Relaxed surfaces of Sr2Bi2LiAlH2 (P-4m2)

Miller indices refer to the conventional cell with roughly a = 4.5 Å, c = 9.2 Å. A slab's termination, or an adsorbate's site, needn't be the most stable one. Unless it was free, the lattice is the bulk crystal's, which may come from another functional.

A (102) slab (4 Al, 8 Bi, 8 H, 4 Li and 8 Sr atoms), relaxed in r2SCAN with the first 16 atoms held:
32
Lattice="4.4324 0 0 0 12.809 0 0 0 26.598" pbc="T T F"
Al 0 0.27 10.899
H 0 6.674 10.899
Bi 0 10.282 11.288
Sr 0 4.255 11.651
Sr 2.216 7.559 11.748
Bi 2.216 1.533 12.11
H 2.216 5.14 12.499
Li 2.216 11.545 12.499
H 0 3.607 14.099
Al 0 10.011 14.099
Bi 0 7.214 14.488
Sr 0 1.188 14.85
Sr 2.216 4.491 14.947
Bi 2.216 11.274 15.31
H 2.216 2.073 15.699
Li 2.216 8.477 15.699
H 0 9.58 7.785
Al 0 3.11 7.94
Bi 0 0.429 8.049
Bi 2.216 4.612 8.452
Sr 0 7.316 8.574
Sr 2.216 10.644 8.648
H 2.216 8.152 9.195
Li 2.216 1.68 9.298
H 0 0.546 17.335
Al 0 6.917 17.382
Bi 0 4.14 17.729
Sr 2.216 1.549 17.992
Sr 0 10.889 18.063
Bi 2.216 8.129 18.644
Li 2.216 5.373 18.913
H 2.216 12.049 18.853

A (112) slab (4 Al, 8 Bi, 8 H, 4 Li and 8 Sr atoms), relaxed in r2SCAN:
32
Lattice="6.2683 0 0 0 11.1705 0 0 0 24.401" pbc="T T F"
Bi 4.837 6.217 7.813
Sr 1.502 0.066 8.069
Li 3.135 4.003 8.112
Bi 4.617 1.535 8.382
H 0.248 9.332 8.414
H 2.933 9.392 8.432
Al 5.924 3.992 8.639
Sr 1.621 7.393 8.938
Sr 4.746 9.394 10.05
Bi 1.624 4.256 10.532
Al 3.156 1.943 10.833
Li 6.207 1.967 10.845
H 3.184 7.608 10.917
H 0.087 7.638 10.961
Bi 1.541 10.865 11.332
Sr 4.777 5.794 11.496
Sr 1.643 7.753 12.905
Bi 4.675 2.682 13.069
H 3.221 5.909 13.44
H 0.05 5.94 13.484
Al 0.022 0.434 13.568
Li 3.073 0.41 13.556
Bi 4.758 9.292 13.869
Sr 1.612 4.154 14.351
Sr 4.755 6.154 15.463
Al 2.79 9.555 15.762
Bi 1.482 0.842 16.019
H 3.382 4.215 15.987
H 6.067 4.156 15.969
Sr 4.636 2.311 16.332
Li 0.001 9.544 16.289
Bi 1.703 7.33 16.588

A (101) slab (3 Al, 6 Bi, 6 H, 3 Li and 6 Sr atoms), relaxed in r2SCAN with the first 8 atoms held:
24
Lattice="4.4324 0 0 0 10.2535 0 0 0 26.4519" pbc="T T F"
Sr 0 4.358 11.697
Al 0 0.337 12.227
H 2.216 5.463 12.227
Bi 2.216 1.915 12.983
Bi 0 8.054 13.469
H 0 4.505 14.225
Li 2.216 9.632 14.225
Sr 2.216 5.611 14.755
Sr 0 6.398 8.043
Al 0 2.095 8.443
Bi 2.216 3.682 8.407
H 2.216 7.134 8.418
Bi 0 9.872 9.438
Li 2.216 1.196 10.236
H 0 6.405 10.347
Sr 2.216 7.638 10.934
Sr 0 2.364 15.679
H 2.216 3.501 16.038
Al 0 8.733 16.326
Bi 2.216 0.012 17.152
Bi 0 6.201 17.474
H 0 2.893 18.126
Li 2.216 7.705 18.206
Sr 2.216 3.81 18.35

A (113) slab (5 Al, 10 Bi, 10 H, 5 Li and 10 Sr atoms), relaxed in r2SCAN with the first 16 atoms held:
40
Lattice="6.2683 0 0 3.1342 13.1869 0 0 0 25.6624" pbc="T T F"
Sr 4.701 8.46 10.92
H 3.134 6.483 11.145
H 6.268 6.483 11.145
Sr 4.701 4.506 11.37
Bi 7.835 9.615 12.095
Al 3.134 11.959 12.244
Li 6.268 11.959 12.244
Bi 4.701 1.116 12.393
Sr 1.567 6.225 13.118
H 3.134 4.248 13.343
H 6.268 4.248 13.343
Sr 1.567 2.271 13.567
Bi 4.701 7.38 14.293
Li 3.134 9.724 14.441
Al 6.268 9.724 14.441
Bi 4.701 12.068 14.59
Bi 4.499 0.894 7.605
Li 3.006 3.368 7.711
Bi 4.789 5.611 7.883
Al 5.809 3.238 8.267
Sr 7.778 10.715 8.904
Sr 7.84 6.702 9.153
H 6.461 8.735 9.163
H 2.923 8.77 9.208
Bi 4.639 11.855 9.914
Al 3.072 1.017 9.963
Li 6.196 0.961 9.956
Bi 1.544 3.337 10.217
Sr 4.706 3.977 15.209
H 6.209 2.012 15.642
H 3.273 1.958 15.652
Sr 7.831 13.096 15.745
Al 2.882 7.332 16.369
Li 6.228 7.212 16.737
Bi 1.697 5.009 16.768
Bi 7.725 9.63 16.983
Sr 1.611 1.708 17.319
Sr 4.589 11.066 17.64
H 6.122 12.979 17.71
H 3.228 13.082 17.745
